Relaxed structures: amorphous Ge48Se47Te5

A learned potential made each cell by melting and quenching, and DFT then relaxed it at 0 K.

A cell of the glass, with its volume free (Ge48Se47Te5), relaxed in r2SCAN+rVV10:
100
Lattice="13.9487 0 0 0 13.9487 0 0 0 13.9487" pbc="T T T"
Ge 10.631 5.377 0.088
Se 2.874 0.778 0.21
Se 2.204 10.942 0.274
Ge 3.748 6.376 0.533
Ge 0.215 4.408 0.731
Ge 8.063 12.973 0.811
Se 10.161 10.595 0.857
Ge 8.92 8.582 1.012
Se 13.731 8.082 1.068
Te 10.36 0.518 1.224
Se 6.609 1.158 1.179
Se 11.984 3.648 1.199
Ge 1.511 2.35 1.454
Ge 8.598 2.585 1.566
Ge 2.76 12.804 1.616
Se 6.404 4.897 1.78
Ge 1.372 6.338 1.833
Se 6.632 9.002 1.775
Ge 0.969 9.911 2.024
Se 9.993 7.147 2.601
Se 13.728 1.217 2.689
Se 4.77 12.217 2.749
Ge 5.344 6.898 2.84
Se 13.306 11.436 2.924
Se 3.047 3.423 2.986
Ge 0.93 13.204 3.168
Ge 8.285 12.211 3.288
Ge 5.439 1.073 3.411
Ge 8.227 4.57 3.614
Se 2.38 9.234 3.789
Ge 7.469 9.927 3.935
Ge 0.713 6.313 4.355
Se 13.479 4.173 4.535
Ge 8.794 7.936 4.565
Se 10.387 11.909 4.629
Se 6.467 3.157 4.686
Se 6.947 6.482 4.919
Se 12.978 8.065 4.906
Se 7.015 13.506 4.892
Ge 1.784 3.481 5.028
Se 9.894 1.929 5.163
Ge 4.716 12.357 5.343
Se 1.965 13.151 5.328
Te 5.509 9.694 5.637
Ge 0.774 9.96 5.63
Ge 10.522 13.827 6.12
Te 2.562 5.754 6.162
Se 12.825 0.235 6.436
Ge 2.138 1.399 6.408
Ge 7.605 1.775 6.427
Se 9.867 4.99 6.71
Ge 11.919 2.97 6.84
Ge 9.828 7.399 6.797
Ge 9.348 10.94 6.918
Se 4.377 2.064 6.981
Ge 12.15 8.09 7.224
Se 2.373 8.78 7.214
Te 11.715 10.512 8.047
Se 9.296 13.172 7.996
Ge 7.069 9.898 8.159
Se 7.23 3.711 8.533
Se 8.172 7.702 8.479
Se 1.675 12.024 8.531
Ge 1.034 1.293 8.621
Te 0.39 3.82 8.685
Ge 13.541 13.214 8.749
Ge 13.384 6.61 8.792
Se 5.441 12.912 8.887
Se 10.626 2.275 9.123
Ge 4.702 1.188 9.158
Ge 9.439 4.589 9.203
Ge 1.339 8.146 9.308
Se 4.619 5.599 9.8
Se 4.919 9.516 9.756
Se 2.664 1.214 10.434
Ge 12.398 3.254 10.391
Ge 6.255 2.611 10.454
Ge 3.533 7.588 10.462
Se 11.782 7.238 10.553
Se 8.196 11.062 10.779
Ge 2.323 12.551 10.837
Se 0.568 9.833 10.925
Ge 6.611 12.842 11.002
Ge 13.809 13.299 11.319
Se 7.693 0.972 11.458
Ge 5.446 4.594 11.87
Ge 12.001 5.195 11.921
Ge 6.131 9.736 12.038
Se 13.068 1.616 12.105
Ge 12.742 8.91 12.223
Se 0.403 5.211 12.42
Ge 10.321 10.095 12.367
Ge 10.884 0.167 12.489
Se 9.003 7.951 12.685
Se 5.219 12.058 12.717
Se 3.526 8.172 12.757
Se 12.591 12.35 13.069
Se 8.85 3.746 13.188
Se 3.528 4.229 13.27
Ge 7.217 5.677 13.458

A cell of the glass, with its volume free (Ge48Se47Te5), relaxed in r2SCAN+rVV10:
100
Lattice="13.8229 0 0 0 13.8229 0 0 0 13.8229" pbc="T T T"
Ge 10.578 7.032 0.254
Ge 4.117 5.604 0.427
Te 2.515 7.765 0.72
Ge 9.668 12.246 0.695
Ge 7.326 9.448 0.751
Se 9.344 1.059 1.157
Se 9.814 9.113 1.179
Se 13.058 13.731 1.186
Ge 7.85 4.517 1.473
Se 13.754 10.191 1.546
Se 5.472 0.786 1.745
Se 6.737 6.645 1.732
Se 3.61 11.294 1.694
Ge 1.975 2.903 1.787
Ge 11.855 3.42 1.911
Ge 10.169 5.271 1.981
Ge 6.006 12.208 2.153
Ge 4.442 9.039 2.267
Se 0.102 4.51 2.518
Ge 11.466 1.03 2.585
Ge 13.128 8.165 2.749
Se 3.803 4.482 2.805
Ge 0.169 12.201 2.875
Se 8.941 12.293 3.222
Ge 7.183 3.447 3.691
Ge 2.131 13.798 3.663
Ge 7.681 7.055 3.866
Ge 5.762 1.449 3.977
Se 9.961 6.474 4.086
Ge 11.603 9.532 4.364
Se 7.043 9.212 4.498
Se 0.006 1.291 4.583
Ge 3.088 8.439 4.566
Ge 9.203 10.313 4.586
Se 0.865 7.601 4.705
Ge 10.557 13.628 4.665
Ge 3.983 6.004 4.771
Se 12.442 11.843 4.776
Te 9.364 2.857 4.899
Se 3.789 2.265 5.031
Ge 0.771 3.671 4.984
Se 6.458 5.387 5.209
Se 6.547 13.622 5.451
Se 2.747 12.565 5.811
Se 12.542 4.723 6.092
Ge 8.43 0.962 6.584
Se 12.067 8.701 6.551
Se 3.126 4.873 6.8
Ge 0.036 0.04 6.861
Ge 3.499 0.74 6.87
Te 9.062 11.554 6.87
Ge 3.527 8.714 7.116
Se 8.773 7.624 7.546
Se 11.667 1.048 7.74
Se 1.559 1.895 7.767
Se 5.387 10.052 7.795
Ge 11.979 3.317 7.911
Ge 10.245 9.474 7.858
Se 6.872 2.703 7.969
Se 1.535 9.449 8.165
Ge 0.177 6.114 8.251
Ge 3.681 6.586 8.34
Se 9.925 4.286 8.733
Ge 5.152 1.238 8.775
Ge 6.922 8.496 8.753
Se 13.078 11.39 8.806
Te 6.101 6.041 9.313
Ge 8.923 2.056 9.405
Se 11.918 7.153 9.469
Se 2.499 12.83 9.5
Se 13.523 3.943 9.655
Ge 11.05 10.779 9.815
Se 6.175 13.378 10.113
Se 4.02 2.865 10.162
Se 2.198 6.409 10.224
Se 9.643 12.634 10.268
Ge 1.782 1.346 10.437
Ge 1.839 8.897 10.607
Se 7.791 9.662 10.617
Ge 11.466 5.087 10.874
Ge 0.443 11.966 10.941
Se 13.208 0.35 11.198
Ge 4.201 12.558 11.184
Ge 13.135 8.319 11.262
Se 8.087 2.656 11.83
Se 4.521 10.326 11.846
Ge 5.413 6.311 11.976
Se 11.508 9.965 11.983
Se 9.101 6.499 12.164
Ge 11.157 13.183 12.151
Ge 7.205 8.161 12.377
Ge 4.528 2.49 12.67
Ge 10.243 1.653 12.809
Ge 7.359 4.739 12.805
Te 3.063 0.187 13.023
Se 12.8 6.768 13.152
Se 11.994 3.239 13.332
Se 2.438 3.919 13.284
Ge 2.467 10.373 13.332
Se 7.279 11.92 13.729

A cell of the glass, with its volume free (Ge48Se47Te5), relaxed in r2SCAN+rVV10:
100
Lattice="14.1081 0 0 0 14.1081 0 0 0 14.1081" pbc="T T T"
Se 7.79 4.332 0.093
Ge 11.637 8.355 0.082
Te 12.931 5.08 0.189
Se 3.273 7.303 0.154
Ge 4.085 2.917 0.985
Te 8.723 13.594 1.005
Ge 5.916 7.468 1.083
Ge 2.895 9.397 1.248
Ge 0.222 1.278 1.404
Se 9.906 6.762 1.509
Ge 8.286 8.631 1.459
Ge 2.101 5.571 1.594
Se 5.246 9.964 1.56
Se 2.746 0.99 1.79
Se 12.796 9.606 1.987
Ge 0.045 7.527 2.35
Se 10.554 3.053 2.719
Ge 12.555 4.368 2.74
Te 4.37 4.599 2.897
Se 0.331 3.028 3.224
Se 2.075 8.592 3.447
Se 8.713 10.089 3.384
Ge 11.22 11.049 3.434
Ge 3.654 12.082 3.42
Se 1.008 12.296 3.806
Ge 10.226 6.622 3.95
Ge 12.65 6.494 4.158
Ge 2.979 1.802 4.275
Ge 9.74 4.241 4.627
Se 11.136 13.991 4.601
Se 7.372 3.786 4.731
Se 4.706 14.042 4.651
Se 6.538 7.625 5.036
Ge 8.833 8.325 5.067
Ge 1.185 0.123 5.281
Ge 1.511 10.276 5.32
Se 3.986 10.624 5.466
Se 11.938 9.983 5.557
Ge 12.942 0.348 6.116
Ge 6.905 5.58 6.2
Ge 4.491 2.747 6.547
Se 12.609 5.79 6.493
Ge 10.2 13.443 6.741
Ge 10.385 3.069 6.795
Ge 9.879 9.814 6.799
Se 12.722 2.563 6.949
Se 1.573 7.007 6.935
Se 8.521 11.85 6.876
Ge 4.519 12.798 6.896
Se 1.997 2.973 7.164
Se 4.765 5.202 7.179
Se 8.891 1.222 7.315
Se 1.976 13.18 7.394
Ge 13.321 7.966 7.492
Se 12.214 13.019 7.928
Se 8.342 6.183 8.017
Se 4.824 1.18 8.492
Ge 0.972 5.036 8.514
Se 4.936 8.601 8.616
Ge 2.445 1.139 8.755
Ge 10.115 4.586 8.754
Ge 2.7 8.025 8.819
Ge 10.572 9.054 9.107
Se 1.319 9.948 9.28
Ge 5.336 6.277 9.535
Ge 7.308 2.26 9.705
Ge 10.824 6.707 9.946
Se 13.3 6.785 10.097
Se 8.357 9.418 10.055
Se 2.76 6.116 10.254
Se 6.349 12.3 10.366
Se 9.407 3.289 10.715
Se 11.853 10.435 10.684
Ge 13.756 9.092 10.764
Ge 12.282 1.291 10.877
Ge 7.655 0.099 11.032
Ge 4.073 12.906 11.085
Se 9.859 13.212 11.096
Se 0.043 13.43 11.073
Se 0.148 3.047 11.204
Ge 1.849 1.059 11.257
Se 5.532 3.208 11.434
Ge 7.645 5.029 11.792
Te 3.655 10.268 11.893
Ge 8.594 8.428 12.167
Se 10.047 6.531 12.343
Se 6.366 7.791 12.684
Se 0.391 8.739 12.962
Se 11.633 1.685 13.281
Ge 5.918 10.844 13.298
Ge 10.642 13.665 13.333
Ge 7.019 0.41 13.423
Se 2.619 4.117 13.577
Ge 1.622 10.775 13.586
Ge 0.302 13.18 13.573
Ge 6.202 2.696 13.675
Ge 0.387 3.064 13.651
Te 4.721 13.316 13.731
Se 9.516 9.947 13.817
Se 12.248 12.071 14.015

A cell of the glass, with its volume free (Ge48Se47Te5), relaxed in r2SCAN+rVV10:
100
Lattice="13.8769 0 0 0 13.8769 0 0 0 13.8769" pbc="T T T"
Se 2.682 11.4 0.331
Ge 9.501 13.139 0.44
Se 4.949 0.734 0.481
Se 12.333 2.597 0.498
Ge 0.649 8.072 0.525
Se 6.622 11.148 0.538
Se 12.999 10.191 0.84
Ge 11.758 4.942 0.987
Se 8.868 1.491 1.132
Ge 0.984 2.806 1.134
Te 8.889 7.979 1.426
Ge 3.132 13.433 1.514
Ge 4.201 3.669 1.679
Se 0.944 0.375 1.807
Se 6.627 4.158 1.838
Ge 4.734 10.271 1.933
Ge 13.617 6.104 1.989
Se 11.587 13.245 2.099
Ge 0.997 10.934 2.249
Ge 10.863 1.859 2.451
Se 1.995 8.727 2.545
Se 10.007 4.618 2.561
Se 3.639 5.827 2.961
Se 4.534 12.488 3.296
Se 12.218 7.452 3.416
Te 0.459 4.056 3.534
Ge 6.021 5.701 3.508
Ge 7.452 7.765 3.584
Se 3.701 2.226 3.67
Se 8.037 12.976 3.859
Se 10.727 10.291 3.957
Ge 10.356 12.602 4.029
Se 6.062 9.579 4.382
Ge 6.266 2.097 4.487
Ge 13.755 12.02 4.5
Ge 0.741 7.736 4.621
Ge 11.132 5.554 4.659
Ge 3.043 4.294 4.941
Ge 11.412 2.151 5.061
Se 9.023 2.754 5.152
Ge 7.505 11.277 5.51
Se 1.862 13.486 5.502
Ge 3.578 11.76 5.574
Te 8.991 7.29 5.666
Se 0.081 9.874 5.721
Te 5.915 4.56 5.836
Se 11.35 13.621 5.922
Se 3.323 7.718 6.149
Ge 9.658 9.899 6.081
Se 13.779 5.726 6.677
Ge 5.684 12.632 6.717
Se 5.82 1.121 6.804
Ge 2.479 9.91 7.041
Ge 8.272 2.942 7.454
Ge 2.3 0.794 7.707
Se 0.012 1.892 7.664
Ge 2.069 6.411 7.717
Ge 11.406 10.028 8.025
Se 10.684 3.79 8.175
Se 6.446 8.391 8.184
Ge 4.697 10.035 8.613
Se 8.852 0.706 8.684
Ge 13.001 6.697 8.695
Ge 3.18 4.381 8.793
Se 10.888 7.641 8.947
Ge 13.259 12.079 8.923
Se 5.937 12.09 9.019
Se 1.877 12.588 9.13
Se 1.04 8.053 9.225
Ge 0.885 3.368 9.343
Se 9.931 11.369 9.409
Se 7.482 5.321 9.517
Ge 10.736 1.896 9.628
Ge 5.832 3.282 9.857
Ge 12.623 0.376 10.231
Se 13.054 4.892 10.331
Ge 9.926 5.137 10.322
Ge 6.735 7.506 10.316
Ge 7.689 1.642 10.726
Se 4.114 1.054 10.774
Se 3.779 9.72 10.882
Se 13.335 10.586 10.962
Ge 3.36 5.464 11.14
Se 0.495 1.863 11.295
Ge 2.049 13.662 11.362
Ge 4.588 7.599 11.487
Se 9.717 2.811 11.632
Se 8.22 8.843 11.629
Ge 10.87 10.931 11.636
Ge 0.106 6.873 11.939
Se 7.581 13.534 12.05
Se 5.249 4.178 12.169
Ge 5.173 13.002 12.229
Se 11.469 13.381 12.354
Ge 3.487 2.472 13.012
Se 1.772 5.271 12.954
Te 11.328 6.626 12.986
Ge 13.771 12.105 12.969
Ge 7.075 8.919 13.716
Se 5.047 7.636 13.829

A cell of the glass, with its volume free (Ge48Se47Te5), relaxed in r2SCAN+rVV10:
100
Lattice="13.9483 0 0 0 13.9483 0 0 0 13.9483" pbc="T T T"
Ge 9.118 13.265 0.209
Ge 6.309 10.97 0.71
Ge 0.792 3.323 0.911
Ge 4.959 4.928 0.923
Ge 4.045 1.919 1.026
Se 0.009 10.098 1.547
Ge 13.362 13.447 1.615
Te 6.456 2.838 1.787
Ge 4.156 10.227 1.769
Se 13.88 5.539 1.942
Ge 11.58 10.094 1.962
Ge 10.792 2.182 2.213
Ge 1.826 7.295 2.154
Se 8.065 10.495 2.197
Ge 3.31 12.505 2.216
Se 9.553 0.152 2.395
Se 13.15 1.907 2.591
Se 11.006 7.848 2.566
Se 2.692 2.938 2.859
Ge 3.479 5.365 2.876
Ge 7.364 8.174 2.978
Se 4.858 8.614 3.312
Se 1.264 13.238 3.376
Se 8.919 5.29 3.579
Se 5.052 13.317 3.624
Se 11.247 11.657 3.725
Ge 10.072 3.305 4.339
Ge 0.527 4.941 4.329
Ge 5.508 2.936 4.482
Se 5.18 5.37 4.531
Ge 12.266 7.994 4.607
Se 0.521 7.31 5.058
Ge 12.554 10.362 5.223
Ge 0.706 11.692 5.198
Ge 12.135 4.419 5.327
Se 8.059 0.037 5.442
Ge 7.987 2.424 5.405
Se 8.046 8.55 5.427
Se 2.779 10.638 5.516
Se 11.645 0.303 5.595
Ge 8.85 6.403 5.698
Ge 3.812 13.215 5.71
Se 11.228 6.576 6.332
Ge 13.464 13.222 6.794
Ge 6.146 13.38 6.837
Te 2.471 5.287 7.151
Te 2.75 1.512 7.309
Se 12.983 3.399 7.369
Ge 10.197 13.321 7.381
Se 6.979 11.213 7.5
Se 5.851 4.881 7.614
Se 4.879 8.671 7.567
Te 12.097 11.045 7.699
Se 8.917 2.861 7.76
Ge 8.18 5.139 7.827
Ge 3.207 10.414 8.149
Ge 0.152 5.538 8.566
Ge 3.314 7.29 8.598
Ge 0.025 0.811 8.671
Se 6.448 0.484 9.04
Ge 11.125 2.983 9.111
Se 1.548 8.774 9.05
Ge 3.275 13.415 9.228
Se 8.295 8.434 9.28
Se 11.44 0.563 9.398
Ge 2.897 3.129 9.428
Ge 6.752 12.172 9.65
Ge 4.993 4.439 9.816
Se 0.907 12.704 9.93
Ge 8.807 6.252 9.998
Se 1.048 4.218 10.471
Se 11.151 6.254 10.583
Se 4.364 6.553 10.672
Se 8.772 11.743 10.815
Ge 11.45 8.821 10.865
Se 4.877 11.412 10.91
Se 3.193 1.283 11.08
Se 6.64 3.333 11.204
Ge 0.697 0.93 11.352
Ge 7.959 9.551 11.372
Ge 7.656 5.296 12.008
Se 13.43 7.983 12.113
Se 2.071 10.8 12.415
Se 12.265 11.675 12.372
Se 9.812 0.881 12.494
Ge 5.728 9.782 12.522
Se 12.56 3.55 12.761
Se 9.703 8.868 12.955
Ge 13.896 10.081 13.12
Ge 11.599 5.913 13.181
Se 3.641 3.674 13.325
Ge 3.437 9.182 13.577
Se 2.511 7.043 13.671
Ge 10.589 2.733 13.754
Se 9.173 4.709 13.825
Te 6.433 6.807 13.764
Se 1.153 0.235 13.854
Ge 10.47 11.049 13.89
Se 6.752 13.216 13.906
Ge 3.524 13.57 13.912

A cell of the glass, with its volume free (Ge48Se47Te5), relaxed in r2SCAN+rVV10:
100
Lattice="13.958 0 0 0 13.958 0 0 0 13.958" pbc="T T T"
Ge 1 0.865 0.036
Se 7.491 3.555 0.121
Se 0.405 6.373 0.123
Ge 1.611 11.31 0.205
Se 12.964 13.472 0.208
Ge 8.858 0.057 0.602
Ge 6.131 0.804 0.578
Ge 11.949 6.35 0.57
Se 4.225 13.085 0.738
Se 11.264 4.12 0.876
Se 3.378 9.646 1.114
Se 9.011 11.687 1.412
Ge 3.713 4.18 1.467
Ge 6.502 6.759 1.48
Ge 6.786 10.877 1.753
Ge 0.329 8.537 1.921
Se 1.443 4.095 2.199
Ge 5.048 2.263 2.322
Ge 8.06 4.74 2.281
Se 4.121 6.406 2.271
Ge 1.496 1.74 2.366
Se 7.512 8.698 2.507
Ge 13.343 13.069 2.501
Se 9.869 1.122 2.58
Se 11.864 7.712 2.61
Se 1.233 11.594 2.659
Se 13.432 1.278 3.5
Se 3.399 1.118 3.665
Se 6.423 3.567 3.735
Se 11.754 11.801 3.678
Te 6.344 12.519 3.914
Ge 10.043 13.536 4.423
Se 1.171 7.574 4.72
Ge 12.882 6.874 4.835
Te 4.546 8.828 4.752
Ge 3.996 11.512 4.869
Se 12.587 4.55 5.014
Ge 8.57 11.502 5.1
Se 8.246 6.798 5.194
Se 9.316 3.177 5.364
Ge 13.539 11.165 5.677
Te 2.866 4.062 5.919
Se 1.09 13.243 5.918
Ge 7.034 8.929 5.962
Ge 6.241 5.665 6.296
Se 11.633 8.193 6.302
Ge 11.39 0.314 6.485
Se 6.163 1.292 6.677
Ge 10.747 4.593 6.656
Ge 2.324 6.483 6.69
Ge 13.745 1.088 6.979
Ge 9.761 6.865 7.228
Se 11.658 11.898 7.157
Ge 8.148 2.486 7.33
Ge 0.499 3.682 7.294
Ge 3.725 8.507 7.36
Se 8.476 12.456 7.526
Te 4.644 11.631 7.554
Se 6.024 7.64 7.922
Ge 2.269 12.969 8.243
Se 7.354 4.534 8.347
Ge 6.432 13.49 8.286
Ge 10.123 1.375 8.395
Se 0.605 6.294 8.398
Ge 7.846 10.124 8.508
Se 1.14 10.744 8.5
Ge 4.769 3.605 8.611
Se 11.365 3.457 8.706
Se 2.045 2.878 9.269
Se 13.345 0.277 9.405
Se 10.052 9.322 9.382
Ge 12.806 11.675 9.439
Se 4.151 5.81 9.864
Ge 1.731 5.213 10.397
Ge 9.26 0.463 10.609
Se 6.001 2.394 10.7
Ge 1.237 1.252 10.855
Se 12.498 7.608 10.875
Se 7.183 10.977 10.866
Ge 6.751 13.695 10.876
Ge 1.321 11.001 11.008
Te 3.749 12.143 10.966
Ge 9.486 10.587 11.274
Se 2.205 8.665 11.381
Se 10.693 12.637 11.488
Se 9.347 5.723 11.582
Ge 5.824 5.165 11.792
Se 10.553 1.943 12.108
Ge 0.186 8.149 12.449
Ge 2.946 0.124 12.532
Ge 10.79 7.356 12.531
Se 0.224 2.605 12.576
Ge 4.77 1.853 12.661
Se 3.728 4.105 12.966
Ge 9.621 3.876 13.071
Se 5.874 7.52 13.155
Se 9.762 9.341 13.32
Ge 5.156 10.957 13.732
Ge 3.448 7.449 13.813
Se 13.391 9.913 13.888
